Relaxed structures: Fddd TiSi2(001) on Pm-3m TiIr3(111)

4 cells of TiSi2(001) on 3 of TiIr3(111), with [1-10] along [1-21]; the film is strained by −1.0% and −1.5% in the plane and +0.8% along its normal. The learned potential PET-MAD placed the film on the substrate, for up to three pairs of terminations. DFT then relaxed up to 6 Å on each side of the interface, with the rest of the substrate held and the rest of the film rigid, and the same atoms of each slab alone.

The interface (54 Ir, 48 Si and 42 Ti atoms), relaxed in r2SCAN+rVV10:
144
Lattice="0 9.408 0 -8.1476 -4.704 0 0 0 38.4" pbc="T T F"
Ir -6.806 -0.796 7.287
Ir -4.057 -0.796 7.287
Ir -5.432 1.583 7.286
Ir -0.001 1.583 7.286
Ir -6.773 3.908 7.287
Ir -4.09 3.908 7.287
Ir -1.341 3.908 7.287
Ir -2.717 6.287 7.286
Ir -1.374 8.612 7.287
Ti -8.145 1.567 7.384
Ti -2.713 1.567 7.384
Ti -5.429 6.271 7.384
Ti -2.721 -1.565 9.402
Ti -5.437 3.139 9.402
Ti -0.005 3.139 9.402
Ir -6.792 -3.92 9.458
Ir -5.431 -1.565 9.457
Ir -6.787 0.782 9.458
Ir -4.076 0.784 9.458
Ir -1.355 0.782 9.458
Ir -8.146 3.139 9.457
Ir -2.715 3.139 9.457
Ir -4.071 5.486 9.458
Ir -1.36 5.488 9.458
Ir -6.79 -2.352 11.677
Ir -4.074 -2.352 11.677
Ti -5.432 0 11.677
Ir -2.716 0 11.677
Ti 0 0 11.677
Ir -6.79 2.352 11.677
Ir -4.074 2.352 11.677
Ir -1.358 2.352 11.677
Ir -5.432 4.704 11.677
Ti -2.716 4.704 11.677
Ir 0 4.704 11.677
Ir -1.358 7.056 11.677
Ti -5.428 -3.133 13.846
Ti -8.144 1.572 13.845
Ti -2.712 1.571 13.845
Ir -8.14 -3.13 13.904
Ir -6.797 -0.777 13.9
Ir -4.074 -0.78 13.894
Ir -1.358 -0.782 13.895
Ir -5.431 1.576 13.902
Ir -6.784 3.929 13.905
Ir -4.071 3.914 13.897
Ir -1.358 3.922 13.898
Ir -2.715 6.28 13.893
Ir -6.772 -3.903 16.141
Ti -8.141 -1.559 16.103
Ir -5.431 -1.571 16.098
Ti -2.705 -1.56 16.133
Ir -6.793 0.803 16.125
Ir -4.06 0.785 16.102
Ir -1.368 0.79 16.108
Ti -5.424 3.137 16.101
Ir -2.699 3.135 16.113
Ir -4.083 5.498 16.102
Ir -1.353 5.502 16.091
Ir -0.002 7.841 16.102
Ti -8.143 -4.693 18.119
Ti -5.43 0.005 18.133
Ti -2.717 4.721 18.143
Ir -4.061 -2.341 18.352
Ir -2.715 0.009 18.418
Ir -1.358 2.348 18.397
Ir -6.801 2.362 18.42
Ir -4.067 2.353 18.36
Ir -5.417 4.729 18.437
Ir -0.011 4.729 18.356
Ir -1.355 7.056 18.395
Ir -6.763 -2.329 18.484
Si -5.428 3.046 20.29
Si -0.093 3.153 20.288
Si -5.395 -1.595 20.382
Si -4.178 0.738 20.359
Si -1.377 0.73 20.371
Si -1.41 5.401 20.374
Si -4.076 5.465 20.376
Si -0.064 7.787 20.372
Ti -6.813 0.706 20.529
Ti -2.753 3.081 20.526
Ti -6.796 5.444 20.532
Ti -2.736 7.779 20.486
Si -7.56 -2.809 22.615
Si -6.228 -0.558 22.602
Si -3.48 -0.444 22.605
Si -2.143 1.8 22.587
Si -7.551 1.907 22.598
Ti -4.851 1.867 22.561
Si -6.221 4.155 22.596
Ti -0.776 4.197 22.559
Si -3.483 4.26 22.616
Ti -4.863 6.547 22.562
Si -2.141 6.504 22.595
Ti -0.775 8.909 22.565
Si -6.232 -2.895 24.732
Si -7.548 -0.461 24.724
Ti -4.85 -0.503 24.734
Si -2.153 -0.543 24.733
Si -6.225 1.81 24.725
Ti -0.779 1.85 24.736
Si -3.476 1.89 24.723
Si -7.547 4.246 24.722
Ti -4.848 4.203 24.735
Si -2.15 4.157 24.728
Si -3.475 6.594 24.722
Ti -0.772 6.558 24.73
Ti -6.888 -1.677 26.858
Si -4.185 -1.715 26.858
Si -0.111 0.637 26.858
Si -5.516 0.713 26.859
Ti -2.814 0.675 26.858
Ti -6.888 3.027 26.858
Si -4.185 2.989 26.858
Si -1.443 3.065 26.859
Si -0.111 5.341 26.858
Si -5.516 5.417 26.859
Ti -2.814 5.379 26.858
Si -1.443 7.769 26.859
Si -5.502 -1.655 28.984
Ti -6.888 0.676 28.991
Si -4.198 0.657 28.985
Si -1.428 0.697 28.984
Si -5.502 3.049 28.984
Ti -2.815 3.028 28.991
Si -0.125 3.009 28.985
Ti -6.888 5.38 28.991
Si -4.198 5.361 28.985
Si -1.428 5.401 28.984
Ti -2.815 7.732 28.991
Si -0.125 7.713 28.985
Si -7.597 -2.777 31.094
Si -6.177 -0.574 31.09
Si -3.523 -0.425 31.094
Si -2.103 1.778 31.09
Si -7.597 1.927 31.094
Ti -4.852 1.85 31.148
Si -6.177 4.13 31.09
Ti -0.778 4.202 31.148
Si -3.523 4.279 31.094
Si -2.103 6.482 31.09
Ti -4.852 6.554 31.148
Ti -0.778 8.906 31.148

The strained slab of Fddd TiSi2(001) alone (48 Si and 24 Ti atoms), relaxed in r2SCAN+rVV10:
72
Lattice="0 9.408 0 -8.1476 -4.704 0 0 0 24" pbc="T T F"
Ti -6.88 0.713 6.632
Ti -2.805 3.078 6.632
Ti -6.881 5.418 6.632
Ti -2.803 7.782 6.632
Si -5.527 -1.566 6.659
Si -4.156 0.652 6.659
Si -1.467 0.805 6.662
Si -0.071 2.989 6.662
Si -5.529 3.139 6.659
Si -4.157 5.358 6.659
Si -1.466 5.506 6.662
Si -0.069 7.691 6.662
Si -7.529 -2.77 8.799
Si -6.226 -0.499 8.797
Si -3.458 -0.414 8.797
Si -7.529 1.933 8.799
Ti -4.842 1.896 8.777
Si -2.155 1.858 8.799
Si -6.226 4.205 8.797
Ti -0.768 4.248 8.771
Si -3.458 4.29 8.797
Ti -4.842 6.6 8.777
Si -2.155 6.561 8.799
Ti -0.768 8.951 8.769
Si -6.214 -2.85 10.931
Ti -4.842 -0.457 10.93
Si -2.139 -0.498 10.928
Si -7.544 -0.416 10.928
Si -6.214 1.854 10.931
Si -3.47 1.937 10.931
Ti -0.768 1.895 10.929
Ti -4.842 4.247 10.93
Si -2.14 4.206 10.928
Si -7.544 4.288 10.927
Si -3.469 6.641 10.931
Ti -0.768 6.599 10.929
Si -4.176 -1.671 13.054
Ti -6.879 -1.633 13.054
Ti -2.805 0.719 13.054
Si -0.102 0.681 13.054
Si -5.507 0.757 13.055
Si -4.176 3.033 13.054
Ti -6.879 3.071 13.054
Si -1.433 3.109 13.055
Ti -2.805 5.423 13.054
Si -0.102 5.385 13.054
Si -5.507 5.461 13.055
Si -1.433 7.813 13.055
Si -5.493 -1.611 15.18
Ti -6.88 0.72 15.186
Si -4.189 0.701 15.181
Si -1.419 0.741 15.18
Si -5.493 3.093 15.18
Ti -2.806 3.072 15.186
Si -0.116 3.053 15.181
Ti -6.88 5.424 15.186
Si -4.189 5.405 15.181
Si -1.419 5.445 15.18
Ti -2.806 7.776 15.186
Si -0.116 7.757 15.181
Si -7.588 -2.733 17.289
Si -6.168 -0.53 17.286
Si -3.514 -0.381 17.289
Si -2.094 1.822 17.286
Ti -4.843 1.894 17.344
Si -7.588 1.971 17.289
Si -6.168 4.174 17.286
Ti -0.769 4.246 17.344
Si -3.514 4.323 17.289
Si -2.094 6.526 17.286
Ti -4.843 6.598 17.344
Ti -0.769 8.95 17.344
